Relaxed point defects in SrZrGe2O7 (P21/c)

Each is one defect in a periodic cell, named by the atoms that it adds and removes. Nearby atoms may have rearranged, and its site needn't be the most stable one. Unless it was free, the lattice is the bulk crystal's, which may come from another functional.

O in place of one Zr atom (Ge16O57Sr8Zr7, charge -2), loosely relaxed in r2SCAN:
88
Lattice="-4.1658 0 -9.7677 7.9928 -8.0478 0.0405 -7.9928 -8.0478 -0.0405" pbc="T T T"
Ge -4.9 -1.984 -9.451
Ge -9.656 -10.311 -9.391
Ge -1.729 -10.543 -9.313
Ge -4.883 -10.192 -9.315
O -9.089 -8.681 -9.267
O -3.402 -11.152 -8.995
O -3.383 -2.746 -9.013
O -6.244 -11.124 -8.769
O -1.669 -8.836 -8.771
O -6.287 -2.694 -8.672
O -3.691 -14.515 -8.575
O 3.048 -8.403 -8.523
O 0.91 -5.743 -8.476
O -4.802 -8.701 -8.369
O -3.233 -6.214 -8.361
O -6.87 -5.616 -8.413
O -3.596 -15.915 -8.342
O -0.993 -3.375 -8.157
O -0.948 -11.555 -8.108
Sr 0.626 -8.229 -7.777
Sr -7.387 -8.099 -7.75
Zr -3.108 -8.02 -7.328
Zr 0.751 -3.981 -7.261
Zr 0.864 -11.926 -7.165
Sr -2.856 -12.74 -6.846
O -9.373 -6.881 -6.59
Sr -3.042 -4.004 -6.586
O -1.328 -7.464 -6.425
O -5.478 -12.721 -6.254
O -7.025 -10.232 -6.267
O 1.055 -10.116 -6.168
O -3.154 -9.798 -6.171
O -3.21 -1.713 -6.241
O -5.494 -4.623 -6.146
O -3.987 -6.996 -5.836
O -0.654 -4.733 -5.763
O 3.932 -7.024 -5.735
O -0.454 -12.512 -5.571
O 1.068 -7.018 -5.552
O -6.848 -7.002 -5.519
Ge -0.479 -14.285 -5.235
Ge -0.599 -6.425 -5.228
Ge -5.339 -6.108 -5.186
Ge 2.542 -6.093 -5.175
Ge 4.273 -8.661 -5.023
Ge -6.799 -10.097 -4.534
Ge -3.647 -9.802 -4.496
Ge 1.278 -9.982 -4.435
O -5.312 -9.168 -4.187
O 2.698 -8.97 -4.12
O -3.571 -11.504 -3.983
O -3.503 -3.704 -3.995
O -8.219 -9.278 -3.918
O -0.168 -9.213 -3.797
O 1.321 -3.566 -3.593
O -0.92 -14.34 -3.526
O 1.403 -11.45 -3.468
O 5.102 -8.422 -3.475
O -1.046 -6.404 -3.537
O -5.192 -5.978 -3.452
O 2.767 -5.976 -3.45
O -2.851 -8.849 -3.246
Sr -1.134 -11.8 -2.984
Sr -1.263 -3.811 -3.034
Zr -4.782 -4.087 -2.611
Zr 6.83 -8.124 -2.474
Zr 3.025 -4.17 -2.434
Zr -1.096 -8.164 -2.336
Sr -4.823 -7.936 -1.883
Sr 3.103 -7.946 -1.852
O -3.145 -12.651 -1.601
O -7.393 -7.597 -1.494
O -3.107 -4.548 -1.463
O -5.289 -10.541 -1.375
O -1.084 -1.858 -1.382
O -0.935 -9.945 -1.265
O 0.595 -7.512 -1.278
O 2.934 -10.438 -1.218
O 2.258 -13.348 -0.872
O -2.443 -7.283 -0.928
O 5.46 -7.349 -0.947
O 2.293 -5.351 -0.924
O -0.716 -13.125 -0.796
O -0.628 -5.004 -0.693
Ge 0.75 -14.125 -0.595
Ge -2.399 -13.711 -0.427
Ge -2.309 -5.609 -0.351
Ge 0.799 -6.024 -0.324

O in place of one Zr atom (Ge16O57Sr8Zr7, charge -4), loosely relaxed in r2SCAN:
88
Lattice="-4.1658 0 -9.7677 7.9928 -8.0478 0.0405 -7.9928 -8.0478 -0.0405" pbc="T T T"
Ge -4.954 -2.129 -9.646
O 2.66 -8.465 -9.527
O -8.879 -8.701 -9.436
Ge -1.734 -10.47 -9.32
Ge -4.93 -10.124 -9.298
Ge -1.746 -2.161 -9.105
O -3.407 -11.022 -9.034
O -3.48 -2.809 -8.924
O -1.634 -8.768 -8.785
O -6.255 -2.931 -8.762
O -6.141 -11.163 -8.632
O -3.244 -14.241 -8.545
O 0.877 -5.733 -8.454
O -7.022 -5.643 -8.506
O -4.826 -8.629 -8.376
O -3.256 -6.229 -8.434
O -0.927 -3.486 -8.193
O -0.962 -11.483 -8.114
Sr 0.82 -8.204 -7.91
Sr -7.795 -8.093 -7.469
Zr -3.099 -8.035 -7.364
O -2.098 -1.186 -7.312
Zr 0.835 -11.962 -7.2
Zr 0.799 -4.017 -7.192
Sr -2.88 -12.738 -6.885
Sr -2.981 -4.256 -6.888
O -1.302 -7.464 -6.499
O -1.417 -14.723 -6.336
O -5.43 -13.008 -6.265
O -5.426 -4.593 -6.257
O -7.077 -10.266 -6.171
O 1.123 -10.114 -6.237
O -3.217 -9.762 -6.178
O -2.647 -1.933 -6.133
O -3.935 -6.911 -5.91
O -0.648 -4.802 -5.755
O 3.901 -7.634 -5.683
O -0.374 -12.408 -5.473
O 1.109 -7.179 -5.531
O -6.839 -6.867 -5.382
Ge -0.524 -6.512 -5.267
Ge 2.712 -6.412 -5.196
Ge -5.284 -6.03 -5.228
Ge -0.49 -14.167 -5.006
Ge 4.336 -9.22 -4.687
Ge 1.178 -9.991 -4.483
Ge -3.723 -9.793 -4.508
Ge -6.906 -9.96 -4.442
O -5.354 -9.096 -4.189
O -3.656 -3.024 -4.12
O -3.657 -11.466 -3.963
O 2.594 -9.055 -3.987
O -0.297 -9.272 -3.859
O -8.22 -8.966 -3.905
O -1.032 -6.439 -3.592
O -4.845 -5.784 -3.56
O 1.234 -3.465 -3.557
O 1.328 -11.464 -3.505
O 2.858 -5.945 -3.515
O -1.034 -14.26 -3.355
O -2.918 -8.826 -3.28
Sr -1.318 -3.848 -3.251
O 5.131 -8.581 -3.242
Sr -1.212 -11.775 -2.913
Zr -4.892 -3.921 -2.593
Zr -1.187 -8.166 -2.371
Zr 2.922 -4.078 -2.376
Zr 6.826 -8.131 -2.086
Sr -4.893 -7.89 -1.918
Sr 3.053 -7.843 -1.88
O -7.3 -7.371 -1.562
O -3.13 -4.468 -1.602
O -0.893 -2.164 -1.642
O -3.241 -12.361 -1.475
O 0.507 -7.558 -1.306
O -5.516 -10.604 -1.203
O 2.971 -10.327 -1.209
O -1.062 -9.902 -1.238
O 2.056 -13.011 -1.142
O -2.513 -7.17 -1.113
O 5.21 -7.065 -1.113
O 2.228 -5.447 -1.011
O -0.793 -13.067 -0.767
O -0.685 -5.006 -0.735
Ge 0.745 -13.985 -0.442
Ge -2.491 -13.537 -0.415
Ge 0.718 -6.054 -0.393
Ge -2.395 -5.543 -0.429

O in place of one Zr atom (Ge16O57Sr8Zr7, charge -6), loosely relaxed in r2SCAN:
88
Lattice="-4.1658 0 -9.7677 7.9928 -8.0478 0.0405 -7.9928 -8.0478 -0.0405" pbc="T T T"
Ge -4.7 -2.271 -9.63
O -3.346 -3.734 -9.481
Ge -9.805 -10.174 -9.382
O -8.797 -8.719 -9.388
Ge -4.841 -10.137 -9.282
Ge -1.719 -10.462 -9.233
O -3.367 -11.067 -8.862
O -3.362 -1.4 -8.806
O -6.248 -10.973 -8.724
O -1.583 -8.767 -8.733
O -3.858 -14.347 -8.453
O 0.812 -5.565 -8.508
O -5.824 -3.14 -8.522
O -4.743 -8.632 -8.354
O -3.243 -6.191 -8.416
O -6.875 -5.726 -8.408
O -0.794 -11.511 -8.183
O -1.022 -3.194 -8.133
Sr 0.894 -8.1 -7.908
Sr -7.337 -8.153 -7.712
Zr -3.036 -7.932 -7.35
Zr 0.942 -12.002 -7.152
Zr 0.711 -3.839 -7.22
Sr -3.096 -4.027 -6.997
Sr -2.735 -13.066 -6.912
O -9.168 -7.008 -6.582
O -1.205 -7.433 -6.534
O -5.641 -12.595 -6.235
O -7.102 -10.115 -6.174
O 1.013 -10.131 -6.198
O -3.133 -9.625 -6.119
O -5.407 -4.567 -6.044
O -2.914 -1.914 -5.931
O -3.851 -6.844 -5.827
O -0.707 -4.731 -5.808
O -0.379 -12.649 -5.556
O 1.205 -6.994 -5.625
O 4.213 -6.64 -5.468
O -6.738 -6.986 -5.43
Ge -0.472 -6.429 -5.318
Ge 2.668 -5.984 -5.192
Ge -8.464 -6.393 -5.132
Ge -5.256 -6.071 -5.128
Ge 1.232 -9.986 -4.461
Ge -3.653 -9.729 -4.46
Ge -6.903 -9.875 -4.436
Ge 4.403 -9.715 -4.356
O -5.309 -9.064 -4.164
O 2.707 -9.057 -4.138
O -3.656 -11.448 -4.018
O -8.228 -8.9 -3.889
O -0.143 -9.144 -3.796
O -1.015 -6.442 -3.652
O -3.671 -3.352 -3.727
O 1.221 -3.4 -3.605
O 1.335 -11.459 -3.469
O -1.044 -14.366 -3.441
O -5.019 -5.905 -3.407
O 2.474 -5.797 -3.448
O -2.809 -8.856 -3.19
Sr -1.289 -3.955 -3.146
Sr -1.208 -11.829 -3.036
O 5.057 -8.809 -3.008
Zr 2.934 -4.023 -2.448
Zr -0.994 -8.062 -2.259
Zr -5.039 -4.098 -2.347
Zr 6.764 -8.259 -2.003
Sr -4.872 -7.929 -1.858
Sr 2.985 -7.744 -1.905
O -0.644 -2.253 -1.658
O -3.198 -12.201 -1.551
O -7.391 -7.45 -1.464
O -5.471 -10.424 -1.404
O -3.294 -4.566 -1.377
O 2.776 -10.363 -1.184
O -0.775 -9.885 -1.245
O 0.566 -7.264 -1.246
O 5.182 -6.94 -1.17
O -2.506 -7.294 -1.007
O 2.471 -5.388 -0.959
O -0.803 -5.119 -0.974
O 2.01 -13.202 -0.847
O -0.818 -12.997 -0.844
Ge -2.543 -13.419 -0.473
Ge -2.384 -5.65 -0.361
Ge 0.552 -14.091 -0.347
Ge 0.83 -5.562 -0.303
O 6.387 -8.805 0.031

O in place of one Zr atom (Ge16O57Sr8Zr7, charge -1, atomic moments summing to 0.9 μB), loosely relaxed in r2SCAN:
88
Lattice="-4.1658 0 -9.7677 7.9928 -8.0478 0.0405 -7.9928 -8.0478 -0.0405" pbc="T T T"
Ge -9.534 -10.373 -9.427
Ge -4.801 -1.967 -9.444
Ge -1.738 -10.496 -9.28
Ge -4.901 -10.202 -9.311
O -8.986 -8.738 -9.276
O -3.394 -11.123 -8.974
O -3.285 -2.731 -8.966
O -1.662 -8.783 -8.783
O -6.171 -11.234 -8.742
O -6.204 -2.647 -8.66
O -3.598 -14.468 -8.57
O 3.152 -8.394 -8.506
O -3.313 -6.247 -8.466
O 0.888 -5.772 -8.457
O -6.878 -5.534 -8.497
O -3.487 -15.886 -8.355
O -4.835 -8.709 -8.369
O -0.904 -3.45 -8.184
O -0.914 -11.484 -8.095
Sr 0.688 -8.232 -7.774
Sr -7.352 -8.027 -7.756
Zr -3.117 -8.024 -7.359
Zr 0.907 -11.89 -7.177
Zr 0.85 -4.046 -7.204
Sr -2.941 -4.31 -6.935
Sr -2.834 -12.652 -6.833
O -9.34 -6.785 -6.638
O -1.345 -7.374 -6.499
O -5.393 -12.983 -6.27
O -6.957 -10.255 -6.281
O -3.171 -9.759 -6.17
O -5.432 -4.586 -6.186
O 1.103 -10.107 -6.133
O -3.219 -2.082 -5.961
O -3.955 -6.919 -5.896
O -0.631 -4.73 -5.748
O -0.411 -12.463 -5.568
O 3.87 -7.561 -5.646
O 1.047 -7.124 -5.507
O -6.828 -6.95 -5.469
Ge -0.475 -14.235 -5.241
Ge -0.585 -6.436 -5.232
Ge 2.645 -6.382 -5.193
Ge -5.306 -6.057 -5.207
Ge 4.13 -9.105 -4.636
Ge -6.82 -10.053 -4.543
Ge -3.682 -9.768 -4.499
Ge 1.121 -10.02 -4.384
O -5.343 -9.114 -4.199
O -3.591 -11.477 -4.018
O -8.276 -9.263 -3.968
O 2.484 -9.012 -3.872
O -3.659 -3.016 -3.936
O -0.391 -9.331 -3.846
O -0.976 -14.338 -3.552
O -1.084 -6.407 -3.558
O 1.305 -3.531 -3.609
O 2.84 -6.022 -3.493
O -4.988 -5.842 -3.504
O 1.305 -11.511 -3.44
O 5.046 -8.502 -3.263
O -2.931 -8.809 -3.234
Sr -1.253 -3.712 -3.1
Sr -1.227 -11.802 -2.96
Zr -4.887 -3.975 -2.559
Zr 3.007 -4.199 -2.509
Zr -1.165 -8.165 -2.353
Zr 6.839 -8.095 -2.448
Sr -4.837 -7.921 -1.886
Sr 3.099 -7.869 -1.727
O -3.189 -12.694 -1.603
O -3.123 -4.481 -1.595
O -7.354 -7.514 -1.522
O -5.25 -10.565 -1.413
O -0.94 -1.843 -1.381
O 0.545 -7.52 -1.344
O 2.897 -10.399 -1.19
O -0.994 -9.93 -1.249
O -2.484 -7.216 -0.979
O 2.243 -5.351 -0.978
O 2.198 -13.201 -0.933
O 5.528 -7.348 -0.888
O -0.736 -13.082 -0.78
O -0.655 -4.945 -0.775
Ge 0.734 -14.059 -0.594
Ge -2.408 -13.694 -0.399
Ge 0.733 -6.018 -0.426
Ge -2.342 -5.534 -0.441

O in place of one Zr atom (Ge16O57Sr8Zr7, charge -3, atomic moments summing to 0.9 μB), loosely relaxed in r2SCAN:
88
Lattice="-4.1658 0 -9.7677 7.9928 -8.0478 0.0405 -7.9928 -8.0478 -0.0405" pbc="T T T"
Ge -4.926 -2.248 -9.499
Ge -1.744 -10.481 -9.401
Ge -9.652 -10.266 -9.4
Ge -4.912 -10.127 -9.371
O -9.149 -8.616 -9.262
O -3.419 -11.049 -9.064
O -3.339 -2.839 -9.077
O -1.703 -8.782 -8.824
O -6.276 -10.989 -8.723
O -6.169 -3.167 -8.73
O 2.796 -8.707 -8.585
O 0.86 -5.682 -8.466
O -3.157 -14.062 -8.374
O -4.821 -8.634 -8.425
O -3.219 -6.178 -8.362
O -7.041 -5.768 -8.435
O -0.949 -11.426 -8.157
O -0.969 -3.266 -8.119
O 3.897 -8.14 -7.943
Sr -7.37 -8.26 -7.771
Sr 0.533 -8.203 -7.834
Zr -3.122 -7.993 -7.372
Zr 0.764 -12.037 -7.183
Zr 0.749 -3.952 -7.233
Sr -3.014 -12.406 -6.784
Sr -3.088 -3.986 -6.591
O -1.364 -7.452 -6.403
O -5.546 -12.698 -6.204
O -7.043 -10.221 -6.179
O 0.941 -10.186 -6.234
O -3.182 -9.784 -6.198
O -5.556 -4.673 -6.195
O -3.248 -1.719 -6.237
O -9.474 -7.737 -5.974
O -4.063 -7.049 -5.889
O -0.664 -12.89 -5.786
O -0.663 -4.726 -5.79
O 1.103 -7.008 -5.673
O -6.907 -7.069 -5.612
O 4.195 -6.714 -5.584
Ge -0.554 -6.415 -5.256
Ge 4.827 -8.378 -5.203
Ge -8.558 -6.498 -5.158
Ge -5.407 -6.153 -5.244
Ge 2.584 -6.128 -5.186
Ge 1.438 -9.829 -4.565
Ge -6.776 -10.043 -4.46
Ge -3.615 -9.762 -4.498
O 2.82 -8.766 -4.36
O -5.269 -9.135 -4.158
O -3.486 -3.859 -4.055
O -3.534 -11.463 -3.982
O 0.002 -9.078 -3.816
O -8.076 -9.137 -3.749
O 1.482 -11.339 -3.618
O -0.971 -6.367 -3.561
O 5.234 -8.379 -3.453
O -5.273 -6.012 -3.522
O 2.627 -5.93 -3.45
O 1.312 -3.512 -3.527
O -0.808 -14.331 -3.393
O -2.788 -8.773 -3.315
Sr -1.294 -3.851 -3.062
Sr -1.008 -11.862 -2.942
Zr -4.826 -4.111 -2.669
Zr -1.038 -8.134 -2.387
Zr 3.033 -4.154 -2.439
Zr 6.9 -8.105 -2.269
Sr 3.137 -7.956 -2.041
Sr -4.863 -7.861 -1.874
O -3.129 -12.698 -1.651
O -3.143 -4.589 -1.486
O -5.195 -10.504 -1.372
O -1.156 -1.96 -1.395
O 2.952 -10.395 -1.295
O -0.965 -9.943 -1.327
O 0.629 -7.497 -1.277
O -7.429 -7.54 -1.229
O 2.122 -13.219 -1.109
O -2.424 -7.289 -0.99
O 5.395 -7.373 -0.867
O 2.279 -5.267 -0.905
O -0.741 -13.153 -0.707
O -0.66 -5.031 -0.676
Ge -2.417 -13.715 -0.412
Ge 0.81 -14.04 -0.3
Ge 0.807 -6.006 -0.332
Ge -2.356 -5.632 -0.342

O in place of one Zr atom (Ge16O57Sr8Zr7, charge -5, atomic moments summing to 0.9 μB), loosely relaxed in r2SCAN:
88
Lattice="-4.1658 0 -9.7677 7.9928 -8.0478 0.0405 -7.9928 -8.0478 -0.0405" pbc="T T T"
O 2.195 -8.903 -9.704
Ge -4.706 -2.344 -9.624
O -3.308 -3.756 -9.538
Ge -9.835 -10.182 -9.412
O -8.89 -8.686 -9.393
Ge -1.721 -10.432 -9.278
Ge -4.864 -10.094 -9.295
O -3.376 -11.011 -8.895
O -1.606 -8.731 -8.789
O -6.268 -10.917 -8.709
O -3.397 -1.497 -8.715
O 0.802 -5.552 -8.491
O -5.798 -3.269 -8.537
O -4.774 -8.592 -8.364
O -3.186 -6.177 -8.411
O -6.984 -5.768 -8.415
O -3.782 -14.125 -8.277
O -0.806 -11.442 -8.175
O -1.015 -3.175 -8.16
Sr 0.803 -8.107 -7.978
Sr -7.43 -8.189 -7.7
Zr -3.057 -7.929 -7.369
Zr 0.923 -12.028 -7.165
Zr 0.683 -3.822 -7.241
Sr -3.137 -3.945 -7.033
Sr -2.823 -12.573 -6.807
O -1.227 -7.488 -6.489
O -9.332 -6.967 -6.533
O -5.56 -12.55 -6.283
O 1.046 -10.148 -6.226
O -3.127 -9.721 -6.186
O -7.151 -10.13 -6.143
O -5.419 -4.61 -6.072
O -2.746 -1.911 -5.851
O -3.954 -6.972 -5.828
O -0.688 -4.754 -5.838
O 1.243 -6.982 -5.703
O -0.444 -12.626 -5.555
O -6.847 -6.962 -5.479
O -3.648 -14.585 -5.437
Ge -0.453 -6.443 -5.339
Ge 2.68 -5.963 -5.297
Ge -5.321 -6.113 -5.153
Ge -0.549 -14.397 -5.06
Ge 1.279 -9.982 -4.492
Ge -3.63 -9.728 -4.508
Ge -6.898 -9.902 -4.413
Ge -3.531 -1.706 -4.361
O -5.294 -9.098 -4.189
O 2.772 -9.055 -4.204
O -3.605 -11.455 -4.056
O -0.066 -9.112 -3.799
O -8.143 -8.862 -3.799
O -0.941 -6.432 -3.659
O -3.673 -3.393 -3.739
O 1.242 -3.451 -3.617
O 1.354 -11.454 -3.499
O 2.66 -5.846 -3.544
O -1.074 -14.353 -3.399
O -5.099 -5.935 -3.43
O -2.778 -8.842 -3.256
Sr -1.3 -3.987 -3.123
Sr -1.166 -11.804 -2.981
O 5.087 -8.837 -2.963
Zr -5.023 -12.07 -2.512
Zr -5.054 -4.132 -2.358
Zr -0.986 -8.062 -2.282
Zr 6.793 -8.281 -1.938
Sr -4.894 -7.933 -1.877
Sr 2.999 -7.78 -1.913
O -0.61 -2.273 -1.651
O -3.182 -12.235 -1.558
O -5.436 -10.428 -1.429
O -3.3 -4.624 -1.413
O -0.792 -9.879 -1.262
O -7.424 -7.437 -1.279
O 2.797 -10.369 -1.221
O 0.571 -7.273 -1.241
O 5.189 -6.986 -1.085
O 2.445 -5.413 -1.06
O -2.515 -7.334 -1.025
O -0.827 -5.147 -0.929
O 1.999 -13.18 -0.832
O -0.811 -13.001 -0.773
Ge -2.533 -13.436 -0.456
Ge -2.417 -5.696 -0.356
Ge 0.831 -5.596 -0.32
Ge 0.576 -14.043 -0.205

O in place of one Zr atom (Ge16O57Sr8Zr7, charge +1, atomic moments summing to 2.5 μB), loosely relaxed in r2SCAN:
88
Lattice="-4.1658 0 -9.7677 7.9928 -8.0478 0.0405 -7.9928 -8.0478 -0.0405" pbc="T T T"
Ge -4.974 -1.958 -9.473
Ge -1.791 -10.407 -9.356
Ge -9.702 -10.201 -9.438
Ge -4.919 -10.117 -9.38
O -9.248 -8.54 -9.262
O -3.438 -11.054 -9.012
O -3.416 -2.61 -8.966
O -1.7 -8.699 -8.871
O -6.349 -10.938 -8.813
O 2.847 -8.279 -8.847
O -6.217 -2.837 -8.64
O -3.172 -6.133 -8.471
O -6.979 -5.669 -8.492
O -4.767 -8.623 -8.441
O 0.817 -5.726 -8.428
O -3.234 -14.114 -8.187
O -1.05 -3.277 -8.197
O -0.959 -11.342 -8.13
Sr -7.273 -8.232 -7.918
Sr 0.568 -8.343 -7.772
Zr -3.107 -7.924 -7.383
O -3.366 -15.234 -7.283
Zr 0.693 -3.903 -7.327
Zr 0.785 -12.012 -7.246
Sr -3.034 -4.202 -6.923
Sr -2.961 -12.058 -6.671
O -5.486 -12.587 -6.373
O -1.311 -7.442 -6.44
O -7.04 -10.204 -6.272
O -9.31 -7.83 -6.279
O 0.907 -10.246 -6.152
O -3.213 -9.644 -6.167
O -5.531 -4.556 -6.166
O -3.062 -1.69 -6.062
O -3.683 -14.703 -6.011
O -0.701 -12.926 -5.891
O -3.971 -6.823 -5.939
O -0.671 -4.717 -5.823
O -6.855 -7.038 -5.639
O 1.187 -6.998 -5.645
Ge 2.624 -5.99 -5.375
Ge -8.549 -6.522 -5.291
Ge -0.509 -6.405 -5.29
Ge -5.391 -6.07 -5.256
Ge -6.781 -10.096 -4.552
Ge -3.649 -9.649 -4.471
Ge 1.18 -10.079 -4.439
Ge 4.325 -9.674 -4.337
O -5.343 -9.111 -4.169
O 2.644 -9.074 -4.165
O -3.47 -11.356 -3.979
O -8.215 -9.322 -3.886
O -3.595 -3.331 -3.907
O -0.252 -9.29 -3.841
O 3.1 -5.934 -3.713
O -0.881 -6.404 -3.581
O 1.393 -3.583 -3.637
O -0.907 -14.472 -3.534
O 1.345 -11.563 -3.488
O -5.168 -5.932 -3.528
O -2.894 -8.613 -3.295
O 5.086 -8.59 -3.222
Sr -1.151 -3.897 -3.04
Sr -1.139 -11.936 -2.895
Zr -4.894 -12.194 -2.54
Zr -1.09 -8.168 -2.389
Zr -4.983 -4.189 -2.426
Zr -1.069 -0.155 -2.414
Sr -4.831 -7.875 -1.894
Sr 3.08 -7.818 -1.9
O -3.123 -12.858 -1.624
O -3.167 -4.693 -1.606
O -5.19 -10.543 -1.378
O -1.07 -1.991 -1.421
O 2.849 -10.441 -1.274
O -0.956 -9.97 -1.341
O -7.372 -7.641 -1.31
O 0.592 -7.556 -1.316
O 2.212 -5.366 -1.152
O 2.149 -13.364 -0.854
O -2.428 -7.363 -0.915
O 5.528 -7.495 -0.783
O -0.678 -5.031 -0.741
O -0.702 -13.255 -0.567
Ge 0.769 -6.037 -0.434
Ge -2.343 -5.671 -0.411
Ge 0.752 -14.245 -0.286
Ge 5.588 -5.765 -0.297

O in place of one Ge atom (Ge15O57Sr8Zr8, charge +2), loosely relaxed in r2SCAN:
88
Lattice="-4.1658 0 -9.7677 7.9928 -8.0478 0.0405 -7.9928 -8.0478 -0.0405" pbc="T T T"
Ge -4.912 -2.09 -9.44
Ge -1.798 -10.479 -9.327
Ge -4.984 -10.177 -9.319
Ge -1.726 -2.425 -9.316
O -3.405 -2.998 -9.078
O -3.471 -11.088 -8.996
O -9.609 -8.752 -8.863
O -1.612 -8.774 -8.833
O -6.313 -2.888 -8.784
O -6.464 -10.929 -8.741
O 0.845 -5.703 -8.625
O 3.251 -8.639 -8.455
O -3.079 -6.151 -8.5
O -7.022 -5.685 -8.485
O -4.736 -8.671 -8.383
O -3.368 -14.219 -8.319
O -1.033 -11.48 -8.114
O -1.025 -3.401 -8.061
Sr -7.179 -8.189 -7.938
Sr 0.772 -8.193 -7.79
Zr -11.012 -8.039 -7.541
Zr -3.006 -7.932 -7.404
Zr 0.775 -11.972 -7.258
Zr 0.683 -4.205 -7.274
Sr -3.107 -4.222 -6.78
Sr -2.996 -12.132 -6.722
O -9.45 -7.32 -6.452
O -1.213 -7.355 -6.428
O -5.679 -11.488 -6.207
O -6.669 -10.374 -6.175
O 0.983 -10.171 -6.205
O -3.104 -9.639 -6.15
O -5.574 -4.6 -6.194
O -3.303 -1.572 -6.178
O 1.19 -6.2 -6.082
O -3.969 -6.849 -5.986
O -0.628 -12.732 -5.742
O -6.877 -7.059 -5.658
O -0.828 -4.539 -5.692
O 3.871 -7.111 -5.483
Ge -8.516 -6.387 -5.293
Ge -0.437 -6.251 -5.289
Ge -5.39 -6.109 -5.289
O 3.242 -6.044 -5.07
Ge 1.156 -10.084 -4.467
Ge -3.612 -9.612 -4.481
Ge -6.762 -10.042 -4.377
Ge 4.268 -9.689 -4.431
O -5.312 -9.068 -4.105
O 2.592 -9.08 -4.088
O -3.55 -11.336 -3.994
O -8.263 -9.255 -4.042
O -3.622 -3.347 -3.993
O -0.309 -9.372 -3.83
O 3.097 -6.025 -3.757
O -0.954 -14.458 -3.557
O -0.724 -6.433 -3.573
O -5.162 -5.957 -3.565
O 1.35 -11.576 -3.535
O 1.327 -3.504 -3.449
O -2.895 -8.589 -3.268
O 5.093 -8.718 -3.236
Sr -1.129 -11.856 -2.981
Sr -1.226 -3.881 -3.027
Zr -4.91 -12.047 -2.494
Zr -4.974 -4.17 -2.491
Zr -1.072 -8.181 -2.366
Zr -1.096 -0.127 -2.41
Sr -4.853 -7.782 -1.892
O -3.156 -12.801 -1.784
Sr 3.11 -8.004 -1.784
O -3.169 -4.731 -1.645
O -0.912 -1.934 -1.403
O -5.025 -10.431 -1.264
O -0.998 -9.957 -1.283
O 0.616 -7.58 -1.289
O -7.429 -7.518 -1.304
O 2.204 -5.347 -1.251
O 2.834 -10.489 -1.248
O 2.179 -13.331 -0.932
O -2.475 -7.392 -0.862
O 5.509 -7.427 -0.925
O -0.739 -13.096 -0.72
O -0.693 -5.077 -0.748
Ge -2.395 -13.76 -0.541
Ge 0.786 -6.033 -0.45
Ge -2.368 -5.673 -0.404
Ge 0.713 -14.061 -0.324

O in place of one Ge atom (Ge15O57Sr8Zr8, charge -2), loosely relaxed in r2SCAN:
88
Lattice="-4.1658 0 -9.7677 7.9928 -8.0478 0.0405 -7.9928 -8.0478 -0.0405" pbc="T T T"
Ge -4.981 -10.072 -9.384
Ge -1.769 -2.446 -9.377
Ge -1.81 -10.46 -9.326
Ge -4.947 -2.072 -9.314
O -3.462 -3.025 -9.06
O -3.502 -11.034 -9.049
O -9.706 -8.774 -8.886
O -6.517 -10.672 -8.807
O -1.608 -8.769 -8.814
O -6.333 -2.927 -8.701
O -3.111 -6.15 -8.568
O -4.731 -8.562 -8.481
O -7.047 -5.7 -8.491
O -3.324 -14.235 -8.358
O 1.038 -5.641 -8.415
O 3.219 -8.631 -8.32
O -1.057 -11.523 -8.163
O -1.035 -3.494 -8.213
Sr -7.229 -8.253 -7.894
Sr 0.742 -8.12 -7.687
Zr -11.011 -7.978 -7.396
Zr -3.022 -7.91 -7.407
Zr 0.716 -12.01 -7.226
Zr -7.12 -11.926 -7.217
Sr -2.908 -4.343 -6.812
Sr -3.158 -12.275 -6.674
O -9.18 -7.493 -6.621
O -1.414 -7.102 -6.505
O -5.444 -11.802 -6.37
O 0.878 -10.204 -6.203
O -7.493 -10.056 -6.232
O -3.041 -9.645 -6.207
O -5.54 -4.548 -6.21
O -3.255 -1.648 -6.172
O -4.091 -6.888 -6.033
O -0.675 -12.764 -5.729
O -0.561 -4.616 -5.656
O -3.123 -14.699 -5.573
O -6.922 -6.976 -5.601
O 1.125 -7.147 -5.542
Ge -8.646 -6.436 -5.319
Ge -5.438 -6.061 -5.296
Ge -0.372 -6.36 -5.24
O 3.594 -6.044 -5.053
Ge -6.831 -10.097 -4.625
Ge -3.652 -9.65 -4.572
Ge 1.127 -10.006 -4.489
Ge 4.297 -9.764 -4.441
O -5.355 -9.124 -4.34
O 2.642 -9.137 -4.118
O -3.47 -11.325 -3.999
O -3.572 -3.417 -3.996
O -0.355 -9.333 -3.851
O -8.092 -9.284 -3.689
O -1 -6.391 -3.561
O 3.589 -5.994 -3.619
O -5.143 -5.934 -3.569
O 1.39 -3.53 -3.611
O -0.959 -14.49 -3.547
O 1.331 -11.512 -3.544
O -2.99 -8.614 -3.327
O 5.116 -8.81 -3.228
Sr -1.166 -11.888 -2.976
Sr -1.148 -3.835 -2.989
Zr -4.894 -12.181 -2.654
Zr -4.995 -4.146 -2.5
Zr -1.187 -8.141 -2.43
Zr -1.127 -0.128 -2.357
Sr -5.005 -7.918 -1.988
Sr 3.093 -7.883 -1.958
O -3.193 -4.628 -1.602
O -3.194 -12.58 -1.533
O -5.185 -10.464 -1.364
O -1.018 -9.931 -1.354
O 0.553 -7.598 -1.364
O 2.81 -10.456 -1.26
O -7.454 -7.526 -1.276
O 2.122 -5.381 -1.345
O -1.079 -1.893 -1.254
O 2.142 -13.32 -0.986
O -2.6 -7.364 -0.941
O 5.411 -7.305 -0.91
O -0.751 -5.111 -0.775
O -0.747 -13.1 -0.737
Ge 0.736 -6.064 -0.506
Ge -2.438 -13.667 -0.396
Ge -2.438 -5.669 -0.417
Ge 0.697 -14.06 -0.331
